Relaxed structures from a DFT study of C on O's site next to N on O's site in Al2O3 (R-3c)

They can include metastable forms, forms that only their symmetry keeps from distorting, and reference structures, such as a clean host or a free molecule. Many lattices were held, and may come from another functional. Learned potentials proposed many of the starting structures, and made any amorphous part.

A supercell with the defect (76 Al, 1 C, 1 N and 112 O atoms, charge +2, net moment 1 μB), relaxed in HSE06:
190
Lattice="4.7596 10.9917 -4.3321 7.1393 -9.6178 -4.3321 -11.8989 -1.374 -4.3321" pbc="T T T"
Al 0.02 0.001 -11.088
Al 0.03 -2.765 -10.62
Al -2.381 1.379 -10.579
Al 2.388 1.373 -10.586
O 1.664 -2.859 -9.76
O -0.668 -1.27 -9.776
O 4.046 -1.265 -9.758
O -3.115 -5.362 -9.745
O -0.93 -4.105 -9.748
O -3.133 -2.813 -9.689
O -3.318 -0.019 -9.683
O 1.467 0.001 -9.747
O 6.223 -0.005 -9.739
O -0.737 1.242 -9.728
O 4.039 1.259 -9.746
O 1.647 2.845 -9.74
O -3.11 2.866 -9.749
O -0.927 4.101 -9.738
O -3.104 5.389 -9.747
Al -2.264 -1.359 -9.029
Al -4.771 -5.498 -8.909
Al 0.002 -5.487 -8.91
Al 2.393 -1.379 -8.917
Al 7.141 -1.376 -8.892
Al 0.001 2.735 -8.901
Al 4.759 2.747 -8.905
Al -4.762 2.79 -8.915
Al -2.387 6.879 -8.9
Al -4.759 -8.243 -8.413
Al -2.384 -4.142 -8.437
Al 2.386 -4.124 -8.436
Al 0.024 -0.006 -8.43
Al 4.756 0.002 -8.42
Al 9.52 0.003 -8.415
Al -4.866 0.102 -8.433
Al -2.378 4.134 -8.425
Al 2.374 4.1 -8.417
Al -4.749 8.256 -8.432
O -6.535 -0.049 -7.661
O -3.836 -9.616 -7.582
O -6.408 -8.359 -7.574
O -1.656 -8.353 -7.58
O -4.027 -6.76 -7.574
O 0.731 -6.758 -7.58
O -6.212 -5.494 -7.573
O -1.457 -5.494 -7.581
O 3.312 -5.505 -7.593
O -4.027 -4.243 -7.584
O 0.734 -4.24 -7.595
O 5.485 -4.221 -7.583
O -6.413 -2.65 -7.614
O -1.695 -2.631 -7.595
O 3.106 -2.638 -7.592
O 7.871 -2.622 -7.567
O 0.91 -1.387 -7.585
O 5.684 -1.361 -7.57
O 10.44 -1.366 -7.573
O -1.715 -0.187 -7.602
O 3.098 -0.118 -7.589
O 7.871 -0.104 -7.561
O -4.042 1.544 -7.61
O 0.703 1.468 -7.563
O 5.488 1.482 -7.574
O 10.246 1.481 -7.559
O -1.465 2.74 -7.582
O 3.295 2.739 -7.583
O 8.067 2.743 -7.565
O -6.225 2.765 -7.581
O -4.024 4.026 -7.576
O 0.721 3.994 -7.576
O 5.485 4.006 -7.586
O -6.404 5.614 -7.589
O -1.644 5.616 -7.577
O 3.113 5.593 -7.579
O -3.818 6.887 -7.588
O 0.939 6.851 -7.561
O -6.4 8.134 -7.599
O -1.615 8.171 -7.626
O -4.025 9.736 -7.583
Al 9.526 -2.748 -6.753
Al -2.393 1.375 -6.806
Al -7.147 -6.871 -6.74
Al -2.371 -6.876 -6.733
Al 2.38 -6.859 -6.732
Al -4.862 -2.944 -6.689
Al 0.057 -2.783 -6.737
Al 4.756 -2.741 -6.749
Al -7.176 1.409 -6.744
Al 2.371 1.368 -6.741
Al 7.132 1.377 -6.739
Al -4.748 5.508 -6.749
Al 0.003 5.481 -6.728
Al 4.763 5.491 -6.738
Al -2.381 9.616 -6.736
C -4.377 -0.866 -6.573
Al 0.002 -5.514 -6.259
Al 2.379 -1.372 -6.265
Al -7.182 -1.336 -6.323
Al -0.02 2.735 -6.256
Al -9.532 2.764 -6.259
Al -4.774 2.763 -6.258
Al 4.741 2.754 -6.264
Al -2.367 6.866 -6.258
Al 7.144 6.875 -6.262
Al 2.389 -9.629 -6.191
Al -4.751 -5.569 -6.245
Al 4.764 -5.481 -6.246
Al -2.252 -1.544 -6.231
Al 7.13 -1.366 -6.246
Al 2.38 6.866 -6.24
N -5.342 -1.331 -5.66
O -3.376 -0.131 -5.744
O 4.039 -9.726 -5.402
O 1.662 -8.134 -5.413
O 6.408 -8.135 -5.417
O -0.922 -6.878 -5.417
O 3.843 -6.874 -5.421
O -3.107 -5.633 -5.407
O 1.655 -5.612 -5.42
O 6.41 -5.606 -5.401
O -5.483 -4.047 -5.391
O -0.717 -4.016 -5.425
O 4.029 -4.009 -5.417
O -3.264 -2.829 -5.4
O 1.465 -2.755 -5.419
O -8.036 -2.728 -5.431
O 6.215 -2.748 -5.416
O -10.239 -1.478 -5.421
O -0.697 -1.506 -5.401
O 4.024 -1.486 -5.431
O -7.876 0.128 -5.419
O 1.633 0.106 -5.419
O 6.423 0.122 -5.364
O -1.015 1.303 -5.426
O -10.444 1.382 -5.41
O -5.692 1.401 -5.403
O 3.808 1.373 -5.441
O -3.113 2.562 -5.398
O 1.62 2.628 -5.41
O -7.882 2.653 -5.416
O 6.405 2.661 -5.429
O -5.487 4.242 -5.417
O -0.741 4.217 -5.414
O 4.023 4.235 -5.415
O -3.298 5.492 -5.424
O 1.45 5.492 -5.406
O 6.213 5.509 -5.42
O -0.726 6.759 -5.411
O 4.031 6.764 -5.413
O 1.651 8.361 -5.408
O 6.423 8.364 -5.423
O 3.837 9.628 -5.421
Al 4.766 -8.238 -4.559
Al 2.381 -4.13 -4.574
Al -9.52 0.005 -4.571
Al 0.003 -0.01 -4.561
Al 4.727 0.003 -4.607
Al -2.383 4.142 -4.577
Al 2.37 4.119 -4.572
Al 4.769 8.252 -4.587
Al -2.347 -4.179 -4.548
Al -4.837 0.065 -4.442
Al 2.381 -6.872 -4.083
Al -4.691 -2.766 -4.053
Al 0.011 -2.763 -4.073
Al 4.746 -2.759 -4.11
Al -7.168 1.398 -4.096
Al 2.363 1.38 -4.098
Al -0.001 5.503 -4.08
Al 4.75 5.504 -4.095
Al -2.317 1.48 -3.995
O 3.109 -5.386 -3.252
O 0.925 -4.128 -3.25
O 3.105 -2.862 -3.255
O -1.504 -0.001 -3.292
O 3.278 -0.009 -3.269
O -3.996 1.257 -3.268
O 0.701 1.264 -3.256
O 3.076 2.872 -3.251
O -1.645 -2.866 -3.244
O 0.714 -1.258 -3.243
O -4.024 -1.248 -3.247
O -6.226 0.019 -3.231
O -1.618 2.907 -3.227
O 0.916 4.137 -3.237
O 3.106 5.391 -3.249
Al -2.371 -1.38 -2.394
Al 2.376 -1.38 -2.412
Al 0.024 2.763 -2.381
Al 0.012 0.005 -1.913
